Relaxed point defects in LiAlSe2 (I-42d)

Each is one defect in a periodic cell, named by the atoms that it adds and removes. Nearby atoms may have rearranged, and its site needn't be the most stable one. Unless it was free, the lattice is the bulk crystal's, which may come from another functional.

Li in place of one Se atom (Al12Li13Se23, charge -3), loosely relaxed in r2SCAN+rVV10:
48
Lattice="-8.7593 2.9198 -5.3651 -2.9198 8.7593 5.3651 2.9198 8.7593 -5.3651" pbc="T T T"
Li -5.667 8.929 -8.14
Li -5.282 14.242 -7.553
Se -7.189 7.343 -7.048
Se -4.296 10.289 -6.527
Se -7.242 12.948 -6.51
Al -6.236 5.58 -5.46
Li -8.559 8.62 -5.377
Li -8.716 14.642 -5.257
Li -2.899 8.712 -5.174
Al -5.755 11.573 -5.22
Li -8.474 4.385 -4.765
Se -4.66 7.177 -4.07
Se 1.409 7.461 -4.079
Se -9.32 6.686 -3.996
Se -4.381 13.144 -3.994
Se -7.053 16.098 -4.042
Se -7.161 10.2 -3.887
Se -1.199 10.288 -3.895
Al -0.092 14.152 -3.048
Al -6.248 3.396 -2.669
Al -5.785 8.678 -2.661
Al -5.722 14.642 -2.686
Li -3.024 5.875 -2.649
Al 0.059 8.791 -2.581
Li -2.825 11.702 -2.586
Li -8.793 11.721 -2.546
Se -10.251 9.806 -1.639
Se -1.494 1.709 -1.354
Se -7.208 13.361 -1.434
Se -4.254 4.247 -1.266
Se -1.422 7.387 -1.271
Se -4.335 10.082 -1.335
Se -4.283 16.029 -1.327
Li -0.794 16.804 -1.301
Se -1.473 13.285 -1.171
Se -7.108 7.467 -1.104
Al -8.753 8.844 -0.062
Li -5.916 11.716 -0.068
Li -5.596 5.811 0.09
Al -2.904 8.764 0.054
Al -2.92 14.644 0.097
Al -2.799 3.441 0.549
Se -1.58 10.248 1.348
Se -7.713 10.507 1.26
Se -4.335 13.194 1.328
Se -4.264 7.457 1.506
Li -6.048 9.131 2.566
Al -2.934 11.75 2.679

Li in place of one Se atom (Al12Li13Se23, charge -2, atomic moments summing to 0.3 μB), relaxed in r2SCAN+rVV10:
48
Lattice="-8.7593 2.9198 -5.3651 -2.9198 8.7593 5.3651 2.9198 8.7593 -5.3651" pbc="T T T"
Li -5.715 8.903 -8.135
Al -3.764 12.011 -7.835
Se -7.31 7.39 -6.94
Se -7.208 12.985 -6.744
Se -4.405 10.117 -6.405
Li -2.931 14.476 -5.475
Li -8.693 14.598 -5.434
Al -5.835 11.613 -5.309
Al -6.371 5.842 -5.248
Li -2.883 8.65 -5.169
Li -8.617 3.087 -5.1
Se -4.622 7.225 -4.054
Se 1.324 7.352 -4.073
Se -7.133 16.057 -4.053
Se -1.258 10.249 -4.021
Se -4.529 13.134 -3.975
Se -7.259 10.227 -3.944
Li -8.23 5.436 -2.913
Li -3.065 5.772 -2.685
Al -5.841 8.721 -2.709
Al 0.018 8.769 -2.663
Li -2.885 11.685 -2.721
Li -8.786 11.763 -2.72
Al -5.875 14.588 -2.643
Se -4.41 4.124 -1.369
Se -7.309 7.35 -1.419
Se -1.484 7.412 -1.374
Se -4.366 10.092 -1.394
Se -1.42 13.311 -1.36
Se -1.332 1.608 -1.287
Se -7.427 13.385 -1.296
Se -4.382 15.962 -1.349
Se -10.184 10.15 -1.246
Li -5.896 11.652 -0.099
Al -2.864 2.987 -0.027
Li -0.01 5.83 -0.024
Al -8.624 8.738 0.012
Al -2.927 8.767 -0.027
Al -2.929 14.618 -0.025
Li -8.883 11.923 0.317
Se -4.242 7.303 1.331
Se -7.408 10.222 1.338
Se -1.607 10.273 1.293
Se -4.316 13.144 1.252
Se -1.493 4.346 1.428
Al -2.844 5.884 2.668
Li -5.808 8.842 2.677
Al -2.93 11.774 2.651

Al in place of one Se atom (Al13Li12Se23, charge +1), loosely relaxed in r2SCAN+rVV10:
48
Lattice="-8.7593 2.9198 -5.3651 -2.9198 8.7593 5.3651 2.9198 8.7593 -5.3651" pbc="T T T"
Li -5.745 8.813 -8.03
Li -5.868 14.601 -7.948
Al -3.171 11.526 -7.725
Se -7.313 7.256 -6.845
Se -7.182 12.931 -6.64
Se -4.361 10.067 -6.33
Al -5.924 5.726 -5.673
Li -8.632 14.614 -5.353
Al -0.022 11.721 -5.303
Al -5.799 11.597 -5.208
Li -2.846 8.504 -5.053
Al -6.787 3.505 -4.663
Se -4.701 7.034 -4.02
Se 1.392 7.309 -4.004
Se -4.389 13.129 -4.014
Se -7.084 16.141 -4.026
Se -7.227 10.173 -3.949
Se -1.261 10.216 -3.943
Li -8.7 11.813 -2.774
Al -5.661 14.699 -2.759
Li -2.992 5.738 -2.69
Al -5.856 8.66 -2.721
Al 0.065 8.747 -2.629
Li -2.845 11.685 -2.614
Se -7.151 13.352 -1.548
Se -1.467 7.38 -1.389
Se -4.369 10.009 -1.417
Se -4.247 16.053 -1.366
Se -1.441 1.733 -1.344
Se -4.461 4.205 -1.283
Se -7.29 7.404 -1.284
Se -10.121 10.283 -1.253
Se -1.354 13.326 -1.289
Li -0.823 16.963 -0.829
Li -5.787 11.715 -0.206
Li 0.022 5.846 -0.04
Al -8.679 8.808 0.023
Al -2.872 8.764 -0.046
Al -2.892 14.631 0.009
Li -5.756 5.879 0.072
Se -4.3 13.163 1.229
Se -1.581 10.28 1.268
Se -7.498 10.478 1.255
Se -1.531 4.42 1.384
Se -4.189 7.399 1.444
Li -5.884 9.002 2.585
Al -2.928 11.76 2.576
Al -2.861 5.883 2.703

Al in place of one Se atom (Al13Li12Se23, charge +3), relaxed in r2SCAN+rVV10:
48
Lattice="-8.7593 2.9198 -5.3651 -2.9198 8.7593 5.3651 2.9198 8.7593 -5.3651" pbc="T T T"
Li -5.899 8.669 -8.069
Li -5.988 14.723 -8.005
Al -2.769 11.514 -7.765
Se -4.432 10.287 -6.751
Se -7.375 7.153 -6.656
Se -7.249 13.015 -6.748
Al -5.822 5.913 -5.446
Al -5.835 11.687 -5.373
Al -5.841 17.374 -5.366
Li -2.971 8.74 -5.257
Li 2.638 8.71 -5.335
Al -0.003 11.74 -5.281
Li -2.937 14.636 -5.31
Se -7.153 10.17 -4.104
Se -4.546 7.186 -3.963
Se -1.336 10.246 -4.014
Se -4.434 13.071 -4.017
Se -7.179 15.998 -4.005
Se 1.285 7.258 -3.938
Li -8.794 11.631 -2.998
Al -5.708 14.596 -2.776
Li -2.866 5.832 -2.664
Al -5.854 8.757 -2.712
Al -0.032 8.777 -2.658
Li -2.835 11.689 -2.606
Li -2.851 17.478 -2.473
Se -7.297 7.39 -1.37
Se -4.389 10.09 -1.413
Se -7.375 13.205 -1.441
Se -1.474 1.66 -1.276
Se -4.386 4.32 -1.304
Se -1.502 7.456 -1.339
Se -1.408 13.346 -1.283
Se -4.449 15.931 -1.291
Se -10.124 10.218 -1.203
Li -0.044 5.906 -0.058
Li 0.017 11.644 -0.062
Li -5.658 11.741 -0.118
Al -2.948 8.803 -0.034
Al -2.947 14.611 0.035
Al -8.881 11.945 0.139
Se -7.397 10.267 1.257
Se -1.619 10.265 1.296
Se -4.281 13.145 1.349
Se -1.601 4.519 1.362
Se -4.312 7.407 1.363
Al -3.04 5.907 2.633
Al -2.949 11.676 2.659

Al in place of one Se atom (Al13Li12Se23, charge +5), relaxed in r2SCAN+rVV10:
48
Lattice="-8.7593 2.9198 -5.3651 -2.9198 8.7593 5.3651 2.9198 8.7593 -5.3651" pbc="T T T"
Li -5.971 8.796 -8.052
Li -6.118 14.656 -7.868
Al -2.672 11.28 -7.63
Se -7.426 7.219 -6.659
Se -4.459 10.226 -6.596
Se -7.293 12.995 -6.481
Al -5.656 6.156 -5.703
Al -5.874 17.368 -5.255
Al -5.766 11.722 -5.216
Al -0.032 11.716 -5.205
Li -2.91 14.556 -5.169
Li -2.941 8.745 -5.111
Se -4.511 7.057 -3.919
Se 1.323 7.452 -3.879
Se -1.358 10.266 -3.869
Se -7.259 16.07 -3.927
Se -7.2 10.183 -3.837
Se -4.401 13.057 -3.788
Al -5.723 14.718 -2.781
Al -5.946 8.465 -2.691
Li -2.925 17.545 -2.556
Al -0.042 8.832 -2.51
Li -2.856 5.775 -2.447
Li -2.707 11.698 -2.419
Se -7.506 13.284 -1.679
Se -4.8 10.107 -1.352
Al -7.457 10.882 -1.371
Se -9.961 10.215 -1.297
Se -1.53 1.666 -1.245
Se -4.455 4.24 -1.237
Se -7.36 7.248 -1.238
Se -1.627 7.593 -1.173
Se -1.377 13.457 -1.15
Se -4.476 15.994 -1.237
Li -5.047 12.628 -0.836
Li -0.142 5.857 -0.074
Li -0.146 17.473 -0.101
Al -3.211 8.912 0.073
Li -0.038 11.7 0.053
Al -2.898 14.772 0.145
Se -7.398 10.304 1.192
Se -1.794 10.376 1.26
Se -1.586 4.475 1.4
Se -4.312 13.288 1.387
Se -4.319 7.363 1.475
Li -0.825 8.136 1.515
Al -2.935 5.894 2.714
Al -3.085 11.727 2.684

Al in place of one Se atom (Al13Li12Se23, charge -1), relaxed in r2SCAN+rVV10:
48
Lattice="-8.7593 2.9198 -5.3651 -2.9198 8.7593 5.3651 2.9198 8.7593 -5.3651" pbc="T T T"
Li -5.748 8.818 -8.049
Al -3.264 11.9 -7.756
Se -7.269 7.271 -6.758
Se -7.195 12.925 -6.7
Se -4.349 10.198 -6.44
Li -8.687 14.564 -5.43
Al -5.885 5.827 -5.31
Li -2.806 8.637 -5.274
Li -8.713 8.743 -5.304
Al -5.835 11.588 -5.25
Al -7.212 3.792 -4.563
Se 1.363 7.234 -4.083
Se -7.157 16.07 -4.065
Se -4.486 7.332 -3.957
Se -1.245 10.151 -4.006
Se -4.466 13.132 -4.029
Se -7.214 10.242 -3.863
Al 0.093 8.694 -2.69
Li -2.909 11.604 -2.721
Al -5.765 14.656 -2.732
Li -8.421 5.601 -2.635
Li -2.945 5.815 -2.649
Al -5.791 8.774 -2.616
Li -8.757 11.808 -2.499
Se -1.55 1.607 -1.595
Se -10.241 9.984 -1.516
Se -4.259 16.013 -1.458
Se -1.447 13.203 -1.403
Se -7.181 13.406 -1.356
Se -1.399 7.407 -1.326
Se -7.248 7.451 -1.255
Se -4.338 4.231 -1.235
Se -4.354 10.115 -1.245
Li -0.357 17.232 -0.5
Al -2.903 14.59 -0.083
Al -2.862 2.84 -0.034
Li -5.783 5.83 0.017
Al -8.809 8.813 -0.035
Al -2.835 8.762 0.016
Li -5.891 11.737 0.013
Se -7.757 10.526 1.245
Se -1.448 4.19 1.344
Se -4.167 7.263 1.313
Se -1.52 10.253 1.348
Se -4.245 13.176 1.282
Li -5.973 8.91 2.337
Al -2.867 5.672 2.56
Al -2.87 11.759 2.649

Al in place of one Se atom (Al13Li12Se23, charge -3), loosely relaxed in r2SCAN+rVV10:
48
Lattice="-8.7593 2.9198 -5.3651 -2.9198 8.7593 5.3651 2.9198 8.7593 -5.3651" pbc="T T T"
Li -5.685 8.809 -8.132
Li -5.818 14.58 -7.976
Se -7.222 7.323 -6.861
Se -4.301 10.299 -6.668
Se -7.283 12.948 -6.608
Li -2.849 8.717 -5.426
Li -8.615 8.714 -5.286
Al -5.77 11.561 -5.341
Li -8.736 14.536 -5.301
Al -6.01 5.791 -5.167
Al -7.69 4.278 -4.369
Se 1.361 7.243 -4.094
Se -1.237 10.148 -4.052
Se -4.395 13.096 -4.073
Se -7.075 16.001 -4.096
Se -4.406 7.359 -4.029
Se -7.121 10.264 -3.877
Al -6.06 3.134 -2.973
Al 0.03 14.459 -2.769
Li -2.929 5.823 -2.674
Al -5.739 8.748 -2.687
Al 0.113 8.725 -2.693
Li -2.87 11.589 -2.729
Al -5.732 14.56 -2.729
Se -1.542 1.586 -1.604
Li -9.331 12.27 -1.593
Se -4.342 4.178 -1.398
Se -7.214 7.394 -1.362
Se -10.213 9.925 -1.44
Se -1.439 13.182 -1.353
Se -4.236 15.944 -1.445
Se -1.368 7.4 -1.326
Se -4.295 10.08 -1.266
Se -7.156 13.422 -1.298
Li -0.275 17.261 -0.416
Al -2.878 2.866 -0.103
Li -5.762 5.748 -0.124
Al -8.676 8.735 -0.045
Al -2.81 8.739 0.034
Li -5.922 11.666 -0.027
Al -2.914 14.554 -0.034
Se -1.545 4.27 1.307
Se -4.186 7.219 1.276
Se -7.441 10.176 1.318
Se -4.263 13.121 1.281
Se -1.523 10.181 1.444
Li -5.821 8.726 2.446
Al -2.857 11.758 2.679

Al in place of one Se atom (Al13Li12Se23, charge +4, atomic moments summing to 0.5 μB), loosely relaxed in r2SCAN+rVV10:
48
Lattice="-8.7593 2.9198 -5.3651 -2.9198 8.7593 5.3651 2.9198 8.7593 -5.3651" pbc="T T T"
Li -5.94 8.789 -8.043
Li -6.076 14.708 -7.884
Al -2.614 11.169 -7.494
Se -7.414 7.214 -6.658
Se -4.486 10.196 -6.52
Se -7.282 13.032 -6.544
Al -5.634 6.169 -5.688
Al -5.887 17.476 -5.3
Al -5.797 11.744 -5.241
Al -0.024 11.727 -5.203
Li -2.944 14.601 -5.189
Li -2.958 8.702 -5.075
Se -7.25 16.105 -3.981
Se -4.531 7.051 -3.867
Se 1.328 7.406 -3.895
Se -7.169 10.191 -3.909
Se -1.333 10.229 -3.897
Li -9.563 11.008 -3.782
Se -4.438 13.095 -3.826
Al -5.76 14.736 -2.78
Al -5.9 8.563 -2.651
Al -0.086 14.672 -2.631
Li -2.973 17.596 -2.613
Al -0.014 8.809 -2.523
Li -2.76 11.666 -2.523
Li -2.862 5.755 -2.411
Se -7.471 13.31 -1.638
Se -4.573 10.11 -1.404
Al -7.494 10.848 -1.401
Se -1.529 1.674 -1.254
Se -7.356 7.325 -1.252
Se -10.138 10.216 -1.324
Se -4.478 4.242 -1.185
Se -1.532 7.535 -1.151
Se -1.473 13.403 -1.201
Se -4.476 16.006 -1.248
Li -5.069 12.542 -0.8
Li -0.182 17.479 -0.091
Li -0.086 5.817 -0.006
Al -3.124 8.889 0.045
Li -0.049 11.721 0.029
Al -2.929 14.745 0.132
Se -7.465 10.357 1.245
Se -1.731 10.344 1.294
Se -1.623 4.488 1.429
Se -4.337 7.39 1.434
Se -4.318 13.268 1.407
Al -3.053 11.709 2.678

Al in place of one Se atom (Al13Li12Se23, charge -2, atomic moments summing to 0.3 μB), relaxed in r2SCAN+rVV10:
48
Lattice="-8.7593 2.9198 -5.3651 -2.9198 8.7593 5.3651 2.9198 8.7593 -5.3651" pbc="T T T"
Li -5.704 8.831 -8.095
Li -5.873 14.611 -7.952
Se -7.232 7.29 -6.847
Se -4.29 10.245 -6.561
Se -7.265 12.939 -6.623
Li -8.666 8.746 -5.381
Li -8.73 14.576 -5.368
Li -2.829 8.698 -5.308
Al -5.769 11.588 -5.325
Al -6.001 5.781 -5.248
Al -7.578 4.185 -4.238
Se 1.352 7.239 -4.082
Se -7.12 16.024 -4.072
Se -4.469 7.33 -4.021
Se -1.217 10.186 -4.021
Se -4.444 13.118 -4.03
Se -7.164 10.232 -3.93
Al -5.999 3.039 -2.744
Li -2.958 5.807 -2.689
Al -5.778 8.739 -2.672
Al 0.102 8.721 -2.693
Li -2.872 11.623 -2.721
Al -5.795 14.576 -2.694
Li -8.738 11.762 -2.544
Se -1.538 1.614 -1.573
Se -1.412 7.409 -1.361
Se -10.214 10.044 -1.377
Se -1.427 13.234 -1.378
Se -4.302 15.943 -1.401
Se -4.336 4.203 -1.311
Se -7.254 7.416 -1.33
Se -4.345 10.101 -1.301
Se -7.24 13.349 -1.323
Li -0.317 17.351 -0.361
Li -5.788 5.784 -0.057
Al -2.84 2.898 -0.045
Al -8.714 8.769 -0.003
Al -2.853 8.757 -0.01
Li -5.923 11.658 0.007
Al -2.921 14.561 -0.034
Se -1.498 4.338 1.327
Se -4.186 7.259 1.297
Se -1.543 10.221 1.349
Se -4.266 13.118 1.276
Se -7.448 10.192 1.363
Li -5.843 8.719 2.522
Al -2.855 5.778 2.628
Al -2.867 11.746 2.662

One interstitial Li atom (Al24Li25Se48, charge +1), relaxed in r2SCAN+rVV10:
97
Lattice="-8.7593 -8.7593 -5.3651 -8.7593 8.7593 5.3651 -5.8396 5.8396 -10.7303" pbc="T T T"
Se -13.016 -1.432 -14.768
Li -14.612 0.005 -13.42
Se -13.116 -4.23 -12.079
Se -18.98 1.578 -12.078
Se -13.137 1.584 -12.09
Al -20.432 2.917 -10.75
Al -14.602 -2.912 -10.737
Li -11.758 -0.021 -10.749
Al -14.603 2.912 -10.743
Al -8.76 3.012 -10.743
Se -10.116 -4.399 -9.39
Se -13.265 -1.471 -9.382
Se -10.068 1.448 -9.405
Se -15.928 1.45 -9.401
Se -19.099 4.388 -9.409
Se -13.256 4.366 -9.406
Se -7.413 4.392 -9.38
Se -15.908 7.261 -9.434
Se -10.098 7.294 -9.396
Li -17.523 8.761 -8.313
Li -17.517 2.906 -8.072
Al -20.465 5.834 -8.11
Al -14.581 5.825 -8.066
Li -11.672 8.751 -8.051
Li -11.691 -2.929 -8.046
Al -14.603 -0.005 -8.049
Li -11.691 2.922 -8.05
Li -5.822 2.938 -8.041
Al -8.767 5.855 -8.042
Al -8.761 -0.001 -7.942
Se -10.226 -7.186 -6.711
Se -10.234 -1.351 -6.69
Se -16.061 -1.345 -6.714
Se -13.128 1.325 -6.723
Se -7.29 1.359 -6.698
Se -16.037 4.474 -6.72
Se -10.218 4.498 -6.72
Se -18.941 7.156 -6.745
Se -13.14 7.163 -6.721
Se -7.298 7.181 -6.712
Se -16.092 10.366 -6.743
Li -17.503 8.752 -5.543
Li -8.758 -8.747 -5.37
Al -5.827 0.005 -5.36
Li -14.585 2.891 -5.366
Li -8.77 2.932 -5.352
Al -17.519 5.741 -5.38
Al -11.675 5.834 -5.374
Li -14.516 8.784 -5.379
Li -8.761 8.759 -5.371
Li -8.762 -2.932 -5.35
Al -11.701 -0.002 -5.347
Se -10.352 -4.386 -4.03
Se -13.029 -1.467 -4.02
Se -7.181 -1.446 -4.033
Se -16.192 1.448 -4.033
Se -10.351 1.458 -4.031
Se -4.492 1.467 -4.034
Se -13.016 4.376 -4.044
Se -7.167 4.381 -4.038
Se -16.211 7.302 -4.035
Se -10.349 7.3 -4.038
Se -13.007 10.243 -4.02
Al -11.683 -2.927 -2.689
Al -5.857 -2.911 -2.699
Li -14.609 -0.004 -2.682
Li -8.769 0.004 -2.689
Li -2.918 0.005 -2.696
Al -17.525 2.896 -2.687
Al -11.682 2.923 -2.697
Al -5.832 2.925 -2.695
Li -14.58 5.826 -2.692
Li -8.763 5.837 -2.698
Al -11.676 8.761 -2.695
Se -10.215 -1.596 -1.358
Se -4.402 -1.561 -1.354
Se -13.143 1.594 -1.351
Se -7.293 1.582 -1.368
Se -16.08 4.268 -1.37
Se -13.155 7.437 -1.365
Se -10.217 10.094 -1.359
Se -10.223 4.25 -1.349
Se -4.379 4.252 -1.344
Li -11.679 -0.01 -0.042
Li -5.854 0.016 -0.001
Al -14.61 2.937 -0.041
Al -8.751 2.911 -0.035
Al -2.924 2.915 -0.006
Li -5.842 5.833 -0.008
Li -11.679 5.859 -0.043
Al -8.761 8.756 -0.021
Li -11.682 11.666 -0.027
Se -13.29 4.42 1.289
Se -7.422 4.357 1.332
Se -10.099 7.294 1.329
Al -8.728 5.852 2.624
Se -7.324 7.166 4.023

Al in place of one Li atom (Al25Li23Se48, charge +2), relaxed in r2SCAN+rVV10:
96
Lattice="-8.7593 -8.7593 -5.3651 -8.7593 8.7593 5.3651 -5.8396 5.8396 -10.7303" pbc="T T T"
Se -13.092 -1.542 -14.763
Li -14.623 0.044 -13.344
Se -19.047 1.633 -12.08
Se -13.187 -4.295 -12.027
Se -13.133 1.574 -12.032
Al -8.76 2.905 -10.803
Li -11.666 0.027 -10.661
Al -14.611 2.908 -10.701
Li -11.705 5.815 -10.72
Al -5.841 5.833 -10.724
Li -17.487 5.851 -10.709
Se -10.102 -4.433 -9.367
Se -13.253 -1.467 -9.359
Se -15.946 1.446 -9.376
Se -10.038 1.526 -9.362
Se -19.107 4.396 -9.373
Se -13.271 4.367 -9.375
Se -7.353 4.451 -9.408
Se -15.927 7.31 -9.358
Se -10.104 7.274 -9.368
Li -11.656 -2.919 -8.034
Al -14.599 -0.001 -8.035
Al -8.743 0.001 -8.036
Li -17.509 2.904 -8.034
Li -11.683 2.932 -8.035
Li -5.825 2.863 -7.989
Al -20.447 5.75 -7.958
Al -14.601 5.827 -8.035
Al -8.764 5.911 -7.96
Li -17.536 8.71 -8.023
Li -11.713 8.757 -8.032
Se -10.151 -7.249 -6.667
Se -16.054 -1.353 -6.709
Se -10.219 -1.322 -6.711
Se -13.131 1.335 -6.709
Se -7.303 1.33 -6.678
Se -16.074 4.498 -6.699
Se -10.176 4.487 -6.697
Se -13.129 7.15 -6.702
Se -19.032 7.157 -6.673
Se -7.278 7.205 -6.657
Se -16.041 10.327 -6.712
Li -14.564 -2.944 -5.408
Li -8.782 -2.898 -5.358
Al -11.679 0.007 -5.363
Al -5.84 -0.015 -5.353
Li -14.578 2.923 -5.388
Li -2.928 2.881 -5.352
Al -17.535 5.81 -5.354
Al -11.665 5.829 -5.359
Li -14.59 8.715 -5.363
Li -8.75 2.905 -5.315
Al -5.846 5.84 -5.3
Li -8.801 8.797 -5.35
Al -11.68 11.665 -5.275
Se -16.154 1.417 -4.053
Se -10.336 -4.38 -3.983
Se -13.018 -1.476 -4.042
Se -7.187 -1.467 -4.014
Se -10.341 1.442 -4.001
Se -4.509 1.448 -4.013
Se -13.002 4.367 -4.029
Se -7.174 4.377 -3.973
Se -16.206 7.286 -4.032
Se -10.347 7.297 -4.021
Se -13.041 10.202 -4.003
Al -11.691 -2.892 -2.662
Al -5.877 -2.938 -2.679
Li -14.547 0.014 -2.728
Li -8.757 -0.001 -2.652
Li -2.967 -0.036 -2.722
Al -17.435 2.907 -2.744
Al -11.671 2.914 -2.683
Al -5.843 2.892 -2.66
Li -14.592 5.838 -2.709
Li -8.785 5.834 -2.659
Al -11.684 8.73 -2.666
Se -4.386 -1.59 -1.359
Se -4.308 4.194 -1.355
Se -10.221 -1.59 -1.319
Se -13.138 1.556 -1.34
Se -7.303 1.589 -1.298
Se -16.081 4.257 -1.338
Se -10.245 4.25 -1.315
Se -13.155 7.405 -1.335
Se -10.23 10.088 -1.347
Al -14.601 2.911 -0.07
Al -8.77 2.933 0.023
Li -11.745 5.789 0.021
Al -8.762 8.743 -0.039
Al -2.93 2.921 0.094
Se -10.137 7.317 1.311
Se -13.33 4.295 1.38
Se -7.416 4.42 1.352
Al -8.839 5.835 2.616
Se -7.373 7.241 4.057

Li in place of one Al atom (Al23Li25Se48, charge -2), relaxed in r2SCAN+rVV10:
96
Lattice="-8.7593 -8.7593 -5.3651 -8.7593 8.7593 5.3651 -5.8396 5.8396 -10.7303" pbc="T T T"
Se -12.981 -1.487 -14.743
Li -14.657 -0.069 -13.409
Se -13.083 -4.306 -12.118
Se -18.977 1.566 -12.093
Se -13.153 1.559 -12.084
Li -17.479 -0.028 -10.75
Li -11.707 -0.059 -10.701
Al -20.415 2.911 -10.744
Al -14.612 2.882 -10.726
Al -8.762 2.93 -10.703
Li -11.694 5.79 -10.729
Li -5.846 5.838 -10.686
Se -19.049 4.382 -9.472
Se -10.152 7.278 -9.454
Se -10.113 -4.37 -9.368
Se -10.103 1.448 -9.392
Se -13.279 4.351 -9.38
Se -7.457 4.4 -9.373
Se -15.944 7.282 -9.361
Se -13.217 -1.401 -9.337
Se -15.926 1.462 -9.348
Al -14.503 -0.006 -8.057
Li -17.536 2.916 -8.056
Li -11.677 8.741 -8.07
Li -11.741 -2.867 -8.047
Al -8.761 0.012 -8.03
Li -11.682 2.903 -8.02
Li -5.788 2.978 -8.045
Al -20.444 5.729 -8.038
Al -14.602 5.815 -8.033
Al -8.758 5.938 -8.025
Li -17.536 8.751 -8.034
Se -10.222 -7.176 -6.686
Se -16.038 -1.305 -6.707
Se -10.206 -1.321 -6.675
Se -7.287 1.353 -6.717
Se -16.068 4.492 -6.686
Se -10.233 4.522 -6.733
Se -18.978 7.143 -6.737
Se -13.149 7.17 -6.703
Se -7.365 7.224 -6.744
Se -16.07 10.35 -6.706
Se -13.156 1.386 -6.619
Li -8.761 -2.93 -5.367
Al -17.511 -0.004 -5.379
Al -11.682 0.018 -5.352
Al -5.845 0.021 -5.357
Li -2.984 2.949 -5.379
Al -17.545 5.839 -5.362
Al -11.661 5.839 -5.369
Li -5.844 5.838 -5.36
Li -14.615 8.753 -5.368
Li -14.611 2.943 -5.31
Li -8.741 2.963 -5.341
Se -10.363 -4.384 -4.064
Se -13.003 10.201 -4.058
Se -13.017 -1.464 -4.025
Se -7.183 -1.466 -4.032
Se -4.535 1.449 -3.985
Se -16.2 1.459 -4.006
Se -10.337 1.465 -4.006
Se -7.24 4.319 -3.981
Se -13 4.399 -3.997
Se -16.199 7.296 -4.016
Se -10.335 7.285 -4.01
Al -11.679 -2.941 -2.702
Al -5.861 -2.934 -2.68
Li -14.607 -0.012 -2.684
Li -8.753 0.001 -2.677
Li -2.932 0.011 -2.674
Al -17.541 2.923 -2.674
Al -11.664 2.928 -2.668
Al -5.954 2.925 -2.701
Li -14.605 5.848 -2.673
Li -8.701 5.79 -2.682
Al -11.672 8.76 -2.694
Se -10.206 -1.611 -1.366
Se -4.384 -1.604 -1.352
Se -13.143 1.583 -1.355
Se -4.418 4.229 -1.372
Se -7.313 1.53 -1.276
Se -16.053 4.244 -1.343
Se -10.237 4.254 -1.293
Se -13.146 7.441 -1.344
Se -10.236 10.095 -1.324
Li -11.648 0.003 -0.045
Al -14.605 2.896 0.011
Al -8.768 2.892 0.01
Al -2.973 2.919 -0.016
Li -5.839 5.834 -0.038
Li -11.695 5.857 0.01
Se -13.269 4.378 1.337
Se -7.432 4.375 1.338
Se -10.096 7.308 1.349
Al -8.762 5.839 2.683
Se -7.307 7.169 4.033
